Relaxed structures: I4/mcm Ta2Ni(101) on I4/mcm Ta2Si(101)

1 cell of Ta2Ni(101) on 1 of Ta2Si(101), with [11-1] along [1-1-1]; the film is strained by +1.5% and −0.2% in the plane and −0.3% along its normal. The learned potential PET-MAD placed the film on the substrate, for up to three pairs of terminations. DFT then relaxed up to 6 Å on each side of the interface, with the rest of the substrate held and the rest of the film rigid, and the same atoms of each slab alone.

The interface (7 Ni, 6 Si and 26 Ta atoms), relaxed in r2SCAN+rVV10:
39
Lattice="5.0281 0 0 1.264 4.8667 0 0 0 38.4" pbc="T T F"
Si 0.521 0.438 7.585
Ta 4.24 4.57 7.665
Ta 1.893 2.671 8.224
Ta 4.339 2.1 9.367
Si 5.694 4.367 9.745
Ta 1.887 0.18 10.056
Ta 1.891 2.678 11.302
Si 4.412 3.393 11.655
Ta 4.467 0.783 12.025
Ta 1.901 0.163 13.292
Si 3.175 2.423 13.624
Ta 5.688 3.108 13.939
Ta 4.422 0.773 15.247
Si 1.899 1.465 15.585
Ta 3.199 3.73 15.916
Ta 5.634 3.111 17.175
Si 0.645 0.474 17.584
Ta 3.185 1.186 17.866
Ta 3.26 3.687 19.12
Ni 5.761 4.421 19.443
Ta 0.764 1.856 19.805
Ta 3.208 1.227 20.984
Ni 4.545 3.505 21.338
Ta 2.029 4.213 21.695
Ta 0.841 1.858 22.88
Ni 3.366 2.571 23.223
Ta 4.689 4.837 23.577
Ta 2.112 4.271 24.773
Ni 2.169 1.668 25.12
Ta 4.692 2.386 25.469
Ta 3.465 0.026 26.645
Ni 0.963 0.735 27.007
Ta 2.31 2.987 27.34
Ta 4.748 2.429 28.553
Ni 6.047 4.66 28.867
Ta 2.275 0.506 29.233
Ta 2.336 2.987 30.3
Ni 4.857 3.65 30.779
Ta 4.797 1.077 30.911

The slab of I4/mcm Ta2Si(101) alone (6 Si and 12 Ta atoms), relaxed in r2SCAN+rVV10:
18
Lattice="5.0281 0 0 1.264 4.8667 0 0 0 24" pbc="T T F"
Si 0.521 0.438 6.952
Ta 4.24 4.57 7.033
Ta 1.893 2.671 7.592
Ta 4.339 2.1 8.735
Si 5.694 4.367 9.113
Ta 1.887 0.18 9.424
Ta 1.891 2.678 10.67
Si 4.412 3.393 11.023
Ta 4.467 0.783 11.393
Ta 1.898 0.174 12.649
Si 3.18 2.438 13.001
Ta 5.692 3.142 13.303
Ta 4.425 0.784 14.622
Si 1.885 1.483 14.913
Ta 3.24 3.741 15.324
Ta 5.671 3.114 16.472
Ta 3.284 1.233 16.998
Si 0.711 0.498 17.073

The strained slab of I4/mcm Ta2Ni(101) alone (7 Ni and 14 Ta atoms), relaxed in r2SCAN+rVV10:
21
Lattice="5.0281 0 0 1.264 4.8667 0 0 0 25.6" pbc="T T F"
Ta 3.335 3.707 6.981
Ni 5.824 4.344 7.084
Ta 0.801 1.762 7.591
Ta 3.219 1.208 8.655
Ni 4.564 3.479 9.033
Ta 2.039 4.195 9.351
Ta 0.85 1.836 10.565
Ni 3.366 2.554 10.904
Ta 4.674 4.823 11.263
Ta 2.1 4.242 12.454
Ni 2.158 1.639 12.801
Ta 4.681 2.357 13.15
Ta 4.718 4.863 14.325
Ni 0.951 0.706 14.688
Ta 2.299 2.958 15.02
Ta 4.737 2.4 16.233
Ni 6.035 4.631 16.548
Ta 2.264 0.477 16.913
Ta 2.325 2.958 17.981
Ni 4.845 3.621 18.46
Ta 4.785 1.048 18.592

The interface (7 Ni, 6 Si and 26 Ta atoms), relaxed in r2SCAN+rVV10:
39
Lattice="5.0281 0 0 1.264 4.8667 0 0 0 38.4" pbc="T T F"
Si 0.521 0.438 7.349
Ta 4.24 4.57 7.43
Ta 1.893 2.671 7.989
Ta 4.339 2.1 9.132
Si 5.694 4.367 9.51
Ta 1.887 0.18 9.82
Ta 1.891 2.678 11.066
Si 4.412 3.393 11.419
Ta 4.467 0.783 11.789
Ta 1.898 0.161 13.036
Si 3.168 2.426 13.389
Ta 5.676 3.127 13.71
Ta 4.427 0.769 15.014
Si 1.881 1.503 15.32
Ta 3.198 3.787 15.665
Ta 5.68 3.152 17.039
Si 0.644 0.581 17.486
Ta 3.2 1.118 17.487
Ta 3.196 3.634 18.616
Ta 5.728 4.303 19.701
Ni 4.501 1.971 19.814
Ta 1.885 1.283 20.081
Ta 3.154 3.625 21.46
Ni 5.655 2.913 21.796
Ta 4.327 0.705 22.161
Ta 1.885 1.242 23.325
Ni 1.827 3.845 23.678
Ta 4.332 3.13 24.023
Ta 4.282 0.62 25.223
Ni 3.023 4.777 25.57
Ta 1.694 2.516 25.919
Ta 4.289 3.092 27.091
Ni 2.97 0.849 27.459
Ta 0.45 0.128 27.777
Ta 1.734 2.487 29.087
Ni 4.163 1.774 29.362
Ta 4.112 4.35 29.597
Ta 0.416 0.166 30.627
Ni 5.452 2.872 31.122

The strained slab of I4/mcm Ta2Ni(101) alone (7 Ni and 14 Ta atoms), relaxed in r2SCAN+rVV10:
21
Lattice="5.0281 0 0 1.264 4.8667 0 0 0 25.6" pbc="T T F"
Ta 3.261 3.733 6.583
Ta 5.84 4.422 7.54
Ni 4.534 2.082 7.755
Ta 1.973 1.375 8.004
Ta 3.195 3.735 9.332
Ni 5.718 3.005 9.651
Ta 4.404 0.77 10.044
Ta 1.95 1.342 11.202
Ni 1.885 3.931 11.558
Ta 4.387 3.216 11.907
Ta 4.337 0.707 13.107
Ni 3.077 4.863 13.454
Ta 1.748 2.602 13.802
Ta 4.343 3.178 14.975
Ni 3.024 0.935 15.343
Ta 0.505 0.214 15.661
Ta 1.789 2.573 16.97
Ni 4.218 1.86 17.245
Ta 4.167 4.436 17.48
Ta 0.471 0.252 18.511
Ni 5.507 2.958 19.006

The interface (7 Ni, 6 Si and 26 Ta atoms), relaxed in r2SCAN+rVV10:
39
Lattice="5.0281 0 0 1.264 4.8667 0 0 0 38.4" pbc="T T F"
Si 0.521 0.438 7.368
Ta 4.24 4.57 7.448
Ta 1.893 2.671 8.007
Ta 4.339 2.1 9.15
Si 5.694 4.367 9.528
Ta 1.887 0.18 9.839
Ta 1.891 2.678 11.085
Si 4.412 3.393 11.438
Ta 4.467 0.783 11.808
Ta 1.89 0.156 13.08
Si 3.176 2.408 13.404
Ta 5.699 3.096 13.722
Ta 4.47 0.783 15.047
Si 1.968 1.409 15.401
Ta 3.164 3.716 15.698
Ta 5.629 3.186 16.616
Si 0.617 0.552 17.454
Ta 3.152 1.107 17.913
Ni 3.118 3.628 18.357
Ta 5.524 2.801 19.198
Ta 0.523 0.267 20.147
Ni 4.253 4.563 20.402
Ta 2.97 2.245 20.716
Ta 5.544 2.815 21.992
Ni 4.225 0.547 22.325
Ta 2.991 4.701 22.706
Ta 2.908 2.187 23.864
Ni 0.384 1.478 24.222
Ta 5.347 4.084 24.57
Ta 2.907 4.667 25.772
Ni 1.589 2.409 26.107
Ta 4.091 1.687 26.445
Ta 5.305 4.053 27.629
Ni 2.791 3.33 28.013
Ta 1.447 1.093 28.31
Ta 4.062 1.724 29.633
Ni 3.997 4.284 29.892
Ta 1.397 3.615 30.132
Ta 1.473 1.072 31.083

The strained slab of I4/mcm Ta2Ni(101) alone (7 Ni and 14 Ta atoms), relaxed in r2SCAN+rVV10:
21
Lattice="5.0281 0 0 1.264 4.8667 0 0 0 25.6" pbc="T T F"
Ni 2.983 3.558 6.562
Ta 5.565 2.842 7.08
Ta 0.587 0.311 8.105
Ni 4.34 4.554 8.329
Ta 2.995 2.21 8.621
Ta 5.582 2.824 9.91
Ni 4.26 0.562 10.25
Ta 3.029 4.726 10.623
Ta 2.964 2.213 11.779
Ni 0.43 1.497 12.144
Ta 5.393 4.103 12.493
Ta 2.953 4.686 13.695
Ni 1.636 2.428 14.03
Ta 4.137 1.705 14.368
Ta 5.351 4.072 15.551
Ni 2.837 3.349 15.935
Ta 1.494 1.112 16.233
Ta 4.108 1.743 17.555
Ni 4.043 4.303 17.815
Ta 1.443 3.634 18.054
Ta 1.519 1.091 19.006
